Relaxed structures from a DFT study of B2H6 adsorbed on Si(110), with one H on each top Si atom

They can include metastable forms and reference structures, such as a clean host or a free molecule. Learned potentials proposed many of the starting structures, and made any amorphous part.

A slab (B2H30Si60), relaxed in r2SCAN+rVV10 with the first 24 atoms held:
92
Lattice="11.531 0 0 0 10.8715 0 0 0 31" pbc="T T F"
H 0 0.874 5
H 3.844 0.874 5
H 7.687 0.874 5
H 1.922 3.203 5
H 5.766 3.203 5
H 9.609 3.203 5
H 0 6.309 5
H 3.844 6.309 5
H 7.687 6.309 5
H 1.922 8.639 5
H 5.766 8.639 5
H 9.609 8.639 5
Si 0 0 6.214
Si 3.844 0 6.214
Si 7.687 0 6.214
Si 1.922 4.077 6.214
Si 5.766 4.077 6.214
Si 9.609 4.077 6.214
Si 0 5.436 6.214
Si 3.844 5.436 6.214
Si 7.687 5.436 6.214
Si 1.922 9.513 6.214
Si 5.766 9.513 6.214
Si 9.609 9.513 6.214
Si 0 1.36 8.129
Si 3.844 1.36 8.129
Si 7.688 1.36 8.129
Si 1.922 2.718 8.129
Si 5.766 2.718 8.129
Si 9.609 2.718 8.128
Si 0 6.794 8.129
Si 3.844 6.794 8.129
Si 7.688 6.794 8.129
Si 1.922 8.153 8.126
Si 5.766 8.153 8.126
Si 9.609 8.154 8.13
Si 0 0.002 10.049
Si 3.844 0.001 10.047
Si 7.688 0.002 10.049
Si 1.922 4.075 10.05
Si 5.765 4.075 10.05
Si 9.609 4.075 10.049
Si 0 5.434 10.048
Si 3.844 5.434 10.048
Si 7.687 5.434 10.048
Si 1.921 9.515 10.042
Si 5.766 9.514 10.042
Si 9.609 9.514 10.049
Si 0.001 1.359 11.971
Si 3.844 1.353 11.973
Si 7.687 1.359 11.971
Si 1.924 2.717 11.972
Si 5.764 2.717 11.972
Si 9.609 2.718 11.971
Si 0 6.795 11.967
Si 3.844 6.796 11.965
Si 7.688 6.795 11.967
Si 1.922 8.154 11.957
Si 5.766 8.154 11.957
Si 9.609 8.155 11.968
Si 1.923 4.088 13.881
Si 5.764 4.088 13.882
Si 9.609 4.088 13.88
Si 0.001 5.43 13.88
Si 3.844 5.433 13.879
Si 7.687 5.431 13.88
Si 1.917 9.515 13.868
Si 5.77 9.515 13.868
Si 9.61 9.518 13.882
Si -0.001 10.862 13.882
Si 3.844 10.854 13.887
Si 7.688 10.861 13.882
H 0.006 0.862 15.097
H 3.844 0.858 15.099
H 7.681 0.861 15.097
H 1.925 3.216 15.095
H 5.762 3.216 15.095
H 9.609 3.215 15.093
H 0.002 6.306 15.091
H 3.844 6.309 15.092
H 7.686 6.306 15.091
H 1.903 8.615 15.062
H 5.783 8.614 15.062
H 9.61 8.643 15.093
H 3.841 8.936 16.628
H 2.386 10.118 17.441
H 5.285 10.129 17.443
B 2.963 9.09 17.593
B 4.716 9.097 17.595
H 2.384 8.062 17.742
H 5.303 8.074 17.745
H 3.838 9.235 18.565

A slab (B2H30Si60), relaxed in r2SCAN+rVV10 with the first 24 atoms held:
92
Lattice="11.531 0 0 0 10.8715 0 0 0 31" pbc="T T F"
H 0 0.874 5
H 3.844 0.874 5
H 7.687 0.874 5
H 1.922 3.203 5
H 5.766 3.203 5
H 9.609 3.203 5
H 0 6.309 5
H 3.844 6.309 5
H 7.687 6.309 5
H 1.922 8.639 5
H 5.766 8.639 5
H 9.609 8.639 5
Si 0 0 6.214
Si 3.844 0 6.214
Si 7.687 0 6.214
Si 1.922 4.077 6.214
Si 5.766 4.077 6.214
Si 9.609 4.077 6.214
Si 0 5.436 6.214
Si 3.844 5.436 6.214
Si 7.687 5.436 6.214
Si 1.922 9.513 6.214
Si 5.766 9.513 6.214
Si 9.609 9.513 6.214
Si 0 1.36 8.127
Si 3.844 1.36 8.127
Si 7.687 1.359 8.129
Si 1.922 2.718 8.129
Si 5.766 2.719 8.129
Si 9.609 2.718 8.129
Si 0 6.795 8.129
Si 3.844 6.795 8.129
Si 7.687 6.795 8.129
Si 1.922 8.153 8.127
Si 5.766 8.154 8.129
Si 9.609 8.154 8.129
Si 0 -0.001 10.044
Si 3.844 -0.001 10.044
Si 7.687 0 10.049
Si 1.922 4.078 10.048
Si 5.766 4.078 10.049
Si 9.609 4.077 10.049
Si 0 5.437 10.049
Si 3.844 5.437 10.049
Si 7.687 5.437 10.049
Si 1.922 9.513 10.044
Si 5.766 9.512 10.049
Si 9.609 9.512 10.049
Si 0 1.358 11.961
Si 3.844 1.358 11.961
Si 7.687 1.358 11.969
Si 1.922 2.717 11.967
Si 5.766 2.718 11.968
Si 9.609 2.718 11.968
Si 0.001 6.795 11.97
Si 3.843 6.795 11.97
Si 7.687 6.795 11.97
Si 1.922 8.157 11.965
Si 5.765 8.155 11.971
Si 9.61 8.155 11.971
Si 1.922 4.082 13.88
Si 5.765 4.084 13.879
Si 9.61 4.084 13.879
Si 0.001 5.427 13.88
Si 3.843 5.427 13.88
Si 7.687 5.426 13.879
Si 1.922 9.522 13.877
Si 5.766 9.521 13.884
Si 9.609 9.521 13.884
Si 3.845 10.865 13.872
Si 7.687 10.865 13.883
Si 11.53 10.865 13.872
H 3.85 0.888 15.071
H 7.688 0.869 15.094
H 11.524 0.888 15.071
H 1.922 3.206 15.093
H 5.764 3.21 15.092
H 9.611 3.21 15.092
H 0.002 6.3 15.094
H 3.841 6.3 15.094
H 7.687 6.299 15.093
H 1.922 8.639 15.082
H 5.761 8.648 15.097
H 9.614 8.648 15.097
H 1.923 0.353 16.705
H 0.474 9.892 17.248
H 3.37 9.889 17.245
B 1.046 10.867 17.617
B 2.8 10.866 17.615
H 0.463 0.964 17.983
H 3.385 0.962 17.981
H 1.923 10.527 18.536

A slab (B2H30Si60), relaxed in r2SCAN+rVV10 with the first 24 atoms held:
92
Lattice="11.531 0 0 0 10.8715 0 0 0 31" pbc="T T F"
H 0 0.874 5
H 3.844 0.874 5
H 7.687 0.874 5
H 1.922 3.203 5
H 5.766 3.203 5
H 9.609 3.203 5
H 0 6.309 5
H 3.844 6.309 5
H 7.687 6.309 5
H 1.922 8.639 5
H 5.766 8.639 5
H 9.609 8.639 5
Si 0 0 6.214
Si 3.844 0 6.214
Si 7.687 0 6.214
Si 1.922 4.077 6.214
Si 5.766 4.077 6.214
Si 9.609 4.077 6.214
Si 0 5.436 6.214
Si 3.844 5.436 6.214
Si 7.687 5.436 6.214
Si 1.922 9.513 6.214
Si 5.766 9.513 6.214
Si 9.609 9.513 6.214
Si 0 1.36 8.127
Si 3.844 1.359 8.129
Si 7.687 1.36 8.127
Si 1.922 2.718 8.129
Si 5.765 2.718 8.129
Si 9.609 2.718 8.129
Si 0 6.795 8.129
Si 3.844 6.795 8.129
Si 7.687 6.795 8.129
Si 1.922 8.153 8.129
Si 5.765 8.154 8.129
Si 9.609 8.152 8.127
Si 0 -0.001 10.043
Si 3.844 0 10.049
Si 7.687 -0.001 10.044
Si 1.922 4.077 10.049
Si 5.765 4.077 10.049
Si 9.609 4.078 10.048
Si 0 5.436 10.049
Si 3.844 5.437 10.049
Si 7.687 5.436 10.049
Si 1.922 9.512 10.049
Si 5.765 9.512 10.049
Si 9.609 9.513 10.044
Si 0 1.358 11.961
Si 3.844 1.358 11.969
Si 7.688 1.358 11.962
Si 1.922 2.717 11.968
Si 5.766 2.717 11.968
Si 9.609 2.717 11.967
Si -0.001 6.795 11.97
Si 3.844 6.795 11.97
Si 7.688 6.795 11.97
Si 1.922 8.155 11.971
Si 5.766 8.155 11.971
Si 9.609 8.156 11.964
Si 1.921 4.084 13.879
Si 5.767 4.084 13.879
Si 9.609 4.082 13.88
Si -0.001 5.426 13.88
Si 3.844 5.426 13.879
Si 7.689 5.426 13.88
Si 1.922 9.521 13.884
Si 5.765 9.521 13.884
Si 9.609 9.52 13.877
Si 0.001 10.864 13.872
Si 3.844 10.864 13.883
Si 7.686 10.864 13.873
H 0.006 0.887 15.071
H 3.844 0.868 15.094
H 7.682 0.886 15.072
H 1.92 3.21 15.092
H 5.767 3.21 15.093
H 9.609 3.206 15.093
H 3.844 6.299 15.093
H 7.69 6.3 15.094
H 11.529 6.3 15.094
H 1.918 8.648 15.097
H 5.77 8.648 15.097
H 9.61 8.637 15.081
H 9.613 0.336 16.71
H 8.167 9.865 17.241
H 11.061 9.864 17.233
B 8.739 10.838 17.619
B 10.492 10.837 17.614
H 8.154 0.93 17.996
H 11.079 0.929 17.987
H 9.618 10.492 18.534

A slab (B2H30Si60), relaxed in r2SCAN+rVV10 with the first 24 atoms held:
92
Lattice="11.531 0 0 0 10.8715 0 0 0 31" pbc="T T F"
H 0 0.874 5
H 3.844 0.874 5
H 7.687 0.874 5
H 1.922 3.203 5
H 5.766 3.203 5
H 9.609 3.203 5
H 0 6.309 5
H 3.844 6.309 5
H 7.687 6.309 5
H 1.922 8.639 5
H 5.766 8.639 5
H 9.609 8.639 5
Si 0 0 6.214
Si 3.844 0 6.214
Si 7.687 0 6.214
Si 1.922 4.077 6.214
Si 5.766 4.077 6.214
Si 9.609 4.077 6.214
Si 0 5.436 6.214
Si 3.844 5.436 6.214
Si 7.687 5.436 6.214
Si 1.922 9.513 6.214
Si 5.766 9.513 6.214
Si 9.609 9.513 6.214
Si 0 1.36 8.127
Si 3.844 1.36 8.127
Si 7.688 1.359 8.129
Si 1.922 2.718 8.128
Si 5.766 2.719 8.129
Si 9.609 2.718 8.129
Si 0 6.795 8.129
Si 3.844 6.795 8.129
Si 7.688 6.795 8.128
Si 1.922 8.153 8.129
Si 5.766 8.153 8.128
Si 9.609 8.153 8.128
Si 7.688 -0.001 10.048
Si 1.922 4.078 10.047
Si 5.766 4.078 10.048
Si 9.61 4.078 10.048
Si 0.001 5.438 10.05
Si 3.844 5.438 10.05
Si 7.688 5.436 10.048
Si 1.922 9.512 10.048
Si 5.766 9.511 10.048
Si 9.61 9.511 10.048
Si 0 10.87 10.043
Si 3.845 10.87 10.043
Si 0 1.359 11.96
Si 3.845 1.359 11.959
Si 7.688 1.358 11.968
Si 1.923 2.716 11.964
Si 5.767 2.718 11.967
Si 9.61 2.718 11.967
Si 0.003 6.795 11.972
Si 3.842 6.795 11.972
Si 7.688 6.793 11.969
Si 1.923 8.16 11.973
Si 5.766 8.152 11.969
Si 9.61 8.152 11.969
Si 1.923 4.08 13.877
Si 5.766 4.083 13.88
Si 9.611 4.083 13.88
Si 0.002 5.425 13.882
Si 3.844 5.425 13.881
Si 7.688 5.425 13.879
Si 1.923 9.53 13.886
Si 5.768 9.52 13.879
Si 9.609 9.52 13.879
Si 3.851 10.868 13.871
Si 7.689 10.864 13.879
Si 11.526 10.868 13.872
H 3.872 0.89 15.068
H 7.688 0.865 15.093
H 11.507 0.889 15.071
H 1.923 3.201 15.087
H 5.765 3.208 15.092
H 9.611 3.208 15.092
H 0.005 6.297 15.096
H 3.84 6.297 15.096
H 7.688 6.299 15.092
H 5.762 8.649 15.093
H 9.614 8.649 15.094
H 1.923 8.651 15.094
H 1.943 0.948 16.649
H 0.897 10.306 17.519
H 2.975 10.277 17.491
B 1.944 10.868 17.554
B 1.974 1.743 17.693
H 3.023 2.301 17.721
H 0.945 2.336 17.754
H 1.972 0.79 18.601
